Relaxed structures from a DFT study of In(acac)3 adsorbed on hydroxylated β-Ga2O3(010), with 5.8 terminal OH and 5.8 bridging OH per nm²

They can include metastable forms and reference structures, such as a clean host or a free molecule. Learned potentials proposed many of the starting structures, and made any amorphous part.

A slab (Ga72H48O132), relaxed in r2SCAN+rVV10 with the first 96 atoms held:
252
Lattice="14.7104 0 0 -4.4115 14.0154 0 0 0 29" pbc="T T F"
H 5.008 3.412 5
H 8.441 8.084 5
H -2.836 12.756 5
H 7.893 0.431 5.139
H 9.498 3.09 5.079
H 11.326 5.103 5.139
H -1.779 7.761 5.079
H 0.048 9.774 5.139
H 1.654 12.433 5.079
H 12.635 1.206 5.336
H 1.358 5.877 5.336
H 4.791 10.549 5.336
O 10.323 3.502 5.364
O -0.954 8.173 5.364
O 2.478 12.845 5.364
O 8.291 1.228 5.535
O 11.724 5.899 5.535
O 0.447 10.571 5.535
O 13.489 1.048 5.75
O 2.212 5.719 5.75
O 5.645 10.391 5.75
O 5.102 3.71 5.909
O 8.535 8.382 5.909
O -2.743 13.053 5.909
H 9.914 0.889 6.333
H -1.364 5.561 6.333
H 2.069 10.233 6.333
H 1.033 0.65 6.401
H 2.525 4.18 6.381
H 4.466 5.321 6.401
H 5.958 8.852 6.381
H 7.899 9.993 6.401
H 9.391 13.524 6.381
H 6.854 3.917 6.567
H 10.287 8.589 6.567
H -0.99 13.261 6.567
Ga 7.335 1.66 7.008
Ga 10.814 2.934 6.998
Ga 10.768 6.331 7.008
Ga -0.463 7.606 6.998
Ga -0.509 11.003 7.008
Ga 2.97 12.278 6.998
O 10.57 1.066 7.053
O 0.916 1.293 7.136
O 2.615 3.455 7.065
O -0.707 5.738 7.053
O 4.349 5.965 7.136
O 6.048 8.127 7.065
O 2.726 10.41 7.053
O 7.782 10.637 7.136
O 9.481 12.798 7.065
O 5.57 1.182 7.155
Ga 13.85 2.091 7.242
O 7.525 3.516 7.152
O 12.559 3.455 7.205
O 9.003 5.854 7.155
Ga 2.572 6.763 7.242
O 1.282 8.126 7.205
O 10.958 8.188 7.152
O -2.274 10.526 7.155
Ga 6.005 11.435 7.242
O 4.715 12.798 7.205
O -0.319 12.86 7.152
Ga 4.351 2.613 7.259
Ga 7.784 7.285 7.259
Ga -3.493 11.957 7.259
Ga 8.394 4.597 8.533
Ga -2.884 9.269 8.533
Ga 0.549 13.941 8.533
Ga 9.758 0.061 8.556
Ga 1.77 0.637 8.643
O 8.154 1.129 8.585
O 3.483 1.302 8.596
O -0.02 3.383 8.602
O 9.978 3.512 8.553
Ga 1.696 4.046 8.585
Ga 13.19 4.732 8.556
Ga 5.202 5.309 8.643
O 11.587 5.801 8.585
O 6.916 5.973 8.596
O 3.413 8.055 8.602
O -1.3 8.184 8.553
Ga 5.129 8.718 8.585
Ga 1.913 9.404 8.556
Ga 8.636 9.98 8.643
O 0.309 10.472 8.585
O 10.349 10.645 8.596
O 6.846 12.727 8.602
O 2.133 12.855 8.553
Ga 8.562 13.39 8.585
O 13.198 1.173 8.746
O 1.921 5.845 8.746
O 5.354 10.517 8.746
O 4.974 3.508 8.767
O 8.407 8.18 8.767
O -2.871 12.852 8.767
O 10.545 1.046 10.041
O -0.733 5.718 10.042
O 2.706 10.388 10.038
O -0.232 12.986 10.046
O 5.624 1.148 10.128
Ga 7.36 1.831 10.079
Ga 10.792 2.86 10.07
O 2.512 3.478 10.149
O 12.534 3.528 10.139
O 7.619 3.642 10.052
O 9.058 5.818 10.134
Ga 10.794 6.499 10.083
Ga -0.489 7.534 10.072
O 5.944 8.147 10.149
O 1.255 8.201 10.136
O 11.051 8.31 10.052
O -2.225 10.491 10.135
Ga -0.495 11.177 10.069
Ga 2.951 12.203 10.068
O 4.689 12.875 10.137
O 0.941 1.198 10.186
Ga 13.999 2.178 10.213
Ga 4.156 2.49 10.212
O 4.37 5.873 10.183
Ga 2.719 6.854 10.206
Ga 7.593 7.162 10.215
O 7.802 10.54 10.184
Ga 6.157 11.528 10.209
Ga -3.692 11.835 10.22
O 9.37 12.82 10.156
Ga 9.801 0.149 11.571
O 8.154 1.147 11.594
O 3.449 1.216 11.649
O -0.001 3.462 11.642
O 10.009 3.537 11.594
Ga 8.364 4.535 11.573
Ga -1.473 4.816 11.572
O 11.591 5.814 11.597
O 6.883 5.888 11.648
O 3.432 8.139 11.643
O -1.274 8.216 11.594
Ga 11.783 9.207 11.576
Ga 1.961 9.492 11.564
O 0.313 10.484 11.573
O 6.864 12.807 11.645
O 2.157 12.883 11.586
Ga 0.518 13.885 11.558
Ga 1.712 0.526 11.726
O 13.276 1.276 11.748
O 4.895 3.394 11.739
Ga 1.735 4.138 11.692
Ga 5.148 5.208 11.719
O 1.994 5.953 11.739
O 8.321 8.064 11.746
Ga 5.174 8.812 11.692
Ga 8.576 9.878 11.726
O 5.422 10.626 11.74
O 10.31 10.558 11.655
O -2.968 12.732 11.746
Ga 8.608 13.476 11.712
O 10.609 1.151 13.018
O 7.54 3.533 13.02
O -0.658 5.824 13.015
O 10.971 8.195 13.018
O 2.761 10.509 13.016
O -0.295 12.861 13
Ga 7.327 1.73 13.127
Ga 10.844 2.952 13.127
Ga 10.758 6.39 13.131
Ga -0.446 7.627 13.128
Ga -0.528 11.056 13.091
Ga 2.971 12.316 13.132
O 5.616 1.035 13.155
O 0.937 1.207 13.249
Ga -0.662 2.285 13.235
Ga 4.124 2.4 13.22
O 2.528 3.487 13.228
O 12.555 3.638 13.168
O 9.045 5.708 13.17
O 4.356 5.872 13.243
Ga 2.765 6.965 13.217
Ga 7.551 7.061 13.227
O 5.952 8.149 13.23
O 1.27 8.311 13.158
O -2.24 10.385 13.182
O 7.782 10.541 13.248
Ga 6.188 11.638 13.223
O 4.683 12.989 13.164
Ga 10.975 11.735 13.261
O 9.395 12.83 13.261
Ga 9.939 0.277 14.544
Ga 8.218 4.398 14.546
Ga -1.328 4.95 14.543
Ga 2.097 9.616 14.527
Ga 0.349 13.746 14.509
O 8.178 1.101 14.646
O 3.525 1.153 14.619
O -0.034 3.568 14.605
O 9.968 3.564 14.641
O 6.934 5.797 14.614
O 11.625 5.768 14.645
O -1.321 8.235 14.643
O 3.387 8.24 14.604
Ga 11.629 9.052 14.553
O 0.334 10.418 14.606
O 10.357 10.453 14.623
O 6.805 12.902 14.582
O 13.235 1.27 14.735
O 4.954 3.426 14.727
O 1.944 5.959 14.739
O 8.376 8.088 14.729
O 5.356 10.623 14.744
O -2.865 12.816 14.659
O 2.081 12.911 14.669
Ga 1.767 0.653 14.809
Ga 1.709 4.088 14.773
Ga 5.186 5.296 14.794
Ga 5.136 8.753 14.775
Ga 8.604 9.968 14.807
Ga 8.551 13.419 14.805
H -2.195 12.404 15.235
H 0.204 11.07 15.334
H 2.171 12.178 15.35
H 8.096 1.786 15.364
H 10.066 2.889 15.366
H 4.331 3.181 15.444
H 2.598 6.166 15.445
H 11.529 6.447 15.368
H -1.227 7.544 15.358
H 6.025 10.815 15.445
H 13.864 1.466 15.467
H 7.773 7.832 15.456
O -0.406 12.658 15.859
O 10.348 1.295 16.024
O 7.805 3.373 16.024
O -0.918 5.989 16.015
O 11.228 8.019 16.028
O 2.466 10.675 16.01
O 0.84 1.125 16.285
O 2.53 3.492 16.283
O 4.272 5.794 16.282
O 5.92 8.14 16.295
O 7.658 10.427 16.285
H 6.95 3.543 16.426
H -0.041 5.859 16.384
H 10.37 8.175 16.429
H 3.356 10.586 16.36
O 9.021 12.834 16.439
H 11.175 1.087 16.465
H 1.256 1.895 16.701
H 2.954 4.228 16.748
H 4.707 6.565 16.681
H 8.065 11.229 16.663
H 9.87 13.188 16.729
H 6.368 8.867 16.753
H -0.23 12.895 16.773

The free adsorbate (C15H21InO6), relaxed in r2SCAN+rVV10:
43
C15H21InO6
In 0.021 0.089 0.02
C -1.241 3.934 -1.774
C -0.856 2.948 -0.707
O -0.518 1.801 -1.141
C -0.893 3.349 0.635
C -0.558 2.568 1.749
C -0.645 3.178 3.12
O -0.172 1.357 1.73
H -1.522 4.904 -1.37
H -2.07 3.523 -2.352
H -0.403 4.053 -2.464
H -1.205 4.365 0.83
H 0.334 3.117 3.597
H -0.978 4.213 3.101
H -1.331 2.584 3.727
C -4.028 -1.708 0.008
C -2.63 -1.406 -0.454
O -2.011 -0.547 0.25
C -2.132 -2.064 -1.586
C -0.866 -1.895 -2.163
C -0.521 -2.673 -3.402
O 0.054 -1.124 -1.744
H -3.99 -2.064 1.039
H -4.607 -0.782 0.013
H -4.528 -2.446 -0.616
H -2.796 -2.767 -2.069
H -1.314 -3.35 -3.711
H -0.307 -1.971 -4.21
H 0.396 -3.237 -3.221
C 4.428 0.33 -0.294
C 3.083 -0.174 0.148
O 2.097 0.521 -0.253
C 3.017 -1.326 0.943
C 1.857 -1.922 1.456
C 1.987 -3.143 2.322
O 0.663 -1.527 1.269
H 4.556 1.355 0.059
H 5.249 -0.285 0.069
H 4.451 0.365 -1.384
H 3.957 -1.796 1.196
H 3.018 -3.471 2.438
H 1.391 -3.949 1.891
H 1.562 -2.925 3.304
